Relaxed surfaces of RuNiTe4 (P21/c)

Miller indices refer to the conventional cell with roughly a = 6.4 Å, b = 6.4 Å, c = 6.4 Å, beta = 89.8°. A slab's termination, or an adsorbate's site, needn't be the most stable one. Unless it was free, the lattice is the bulk crystal's, which may come from another functional.

A (010) slab (4 Ni, 4 Ru and 16 Te atoms), relaxed in r2SCAN+rVV10:
24
Lattice="6.4427 0 0 -0.0301 6.446 0 0 0 25.7708" pbc="T T F"
Te 2.27 4.183 7.242
Te 5.43 5.588 7.25
Ru -0.003 3.31 8.191
Ni 3.19 6.378 8.253
Te 4.004 2.387 8.675
Te 0.802 0.827 8.783
Te 0.83 4.048 10.459
Te 4.066 5.633 10.513
Ni 3.265 3.19 11.244
Ru 0.035 6.421 11.265
Te 2.437 0.789 12.103
Te 5.679 2.367 12.097
Te 2.422 4.012 13.668
Te 5.664 5.59 13.673
Ru 0.05 3.198 14.505
Ni 3.25 6.413 14.527
Te 0.845 0.825 15.311
Te 4.081 2.41 15.258
Te 0.786 4.05 16.988
Te 3.989 5.61 17.096
Ni 3.205 3.156 17.517
Ru 0.011 0.087 17.579
Te 2.285 0.96 18.528
Te 5.444 2.365 18.52

A (001) slab (4 Ni, 4 Ru and 16 Te atoms), relaxed in r2SCAN+rVV10:
24
Lattice="6.4427 0 0 0 6.4585 0 0 0 25.7587" pbc="T T F"
Te 1.068 4.143 7.235
Te 2.469 0.975 7.272
Ru 0.186 6.416 8.18
Ni 3.262 3.228 8.261
Te 4.159 5.609 8.679
Te 5.717 2.425 8.754
Te 2.45 2.384 10.524
Te 0.876 5.59 10.461
Ru 0.049 3.203 11.256
Ni 3.28 6.405 11.264
Te 5.695 0.798 12.094
Te 4.101 4.027 12.089
Te 2.447 0.798 13.669
Te 0.853 4.028 13.664
Ni 3.268 3.176 14.494
Ru 0.057 6.432 14.502
Te 4.097 5.614 15.234
Te 5.672 2.362 15.298
Te 0.831 5.655 17.004
Te 2.388 2.381 17.079
Ni 3.285 0 17.497
Ru 6.362 3.189 17.579
Te 5.479 0.915 18.523
Te 4.078 4.206 18.487

A (100) slab (4 Ni, 4 Ru and 16 Te atoms), relaxed in r2SCAN+rVV10 with the first 12 atoms held:
24
Lattice="6.4461 0 0 0 6.4585 0 0 0 25.7031" pbc="T T F"
Te 0.861 4.061 10.467
Te 4.084 5.627 10.467
Ru 0.03 0 11.259
Ru 3.253 3.229 11.259
Te 2.422 0.832 12.05
Te 5.645 2.398 12.05
Te 2.468 4.04 13.653
Te 5.691 5.648 13.653
Ni 3.268 0 14.48
Ni 0.045 3.229 14.48
Te 0.845 0.811 15.308
Te 4.068 2.419 15.308
Te 2.114 4.23 7.223
Te 5.338 5.458 7.224
Ni 6.33 3.333 8.274
Ni 3.107 6.354 8.274
Te 0.676 0.828 8.746
Te 3.899 2.402 8.746
Te 0.86 4.058 17.005
Te 4.083 5.629 17.005
Ru 0.05 0.05 17.559
Ru 3.273 3.18 17.559
Te 2.346 0.873 18.472
Te 5.569 2.357 18.472

A (102) slab (8 Ni, 8 Ru and 32 Te atoms), relaxed in r2SCAN+rVV10:
48
Lattice="6.4585 0 0 0 14.381 0 0 0 25.9713" pbc="T T F"
Te 3.802 3.791 8.331
Te 4.222 7.393 8.319
Te 5.788 11.015 8.304
Te 5.352 0.218 8.403
Te 2.033 13.378 8.573
Ru 0.012 8.55 8.895
Ru 3.089 1.397 8.98
Te 0.623 2.443 8.989
Te 0.94 6.069 8.955
Te 2.439 9.497 9.04
Ni 3.559 11.601 9.157
Ni 3.259 5.68 10.138
Ni 6.443 12.896 10.136
Te 5.661 5.283 11.091
Te 4.057 1.76 11.242
Te 5.665 8.937 11.225
Te 4.166 12.498 11.295
Ru 6.444 2.832 11.546
Ru 3.287 10.011 11.543
Te 0.867 0.33 11.842
Te 2.394 3.946 11.936
Te 2.469 7.491 11.909
Te 0.877 11.163 11.914
Ni 3.247 0.009 12.995
Ni 0.017 7.143 12.981
Te 5.623 3.206 14.04
Te 4.096 6.823 14.134
Te 4.107 10.37 14.062
Te 5.698 14.043 14.068
Ru 3.214 4.321 14.43
Ru 0.057 11.522 14.433
Te 0.828 5.392 14.734
Te 0.937 9.035 14.681
Te 2.435 12.596 14.752
Te 2.432 1.869 14.885
Ni 0.03 1.473 15.839
Ni 3.213 8.638 15.84
Ni 0.33 9.933 16.819
Te 5.668 12.036 16.936
Te 4.169 1.083 17.021
Te 3.852 4.71 16.987
Ru 6.318 5.756 16.995
Ru 3.241 12.983 17.081
Te 5.261 8.156 17.403
Te 0.571 3.362 17.646
Te 2.123 6.935 17.573
Te 2.559 10.518 17.672
Te 0.993 14.14 17.658
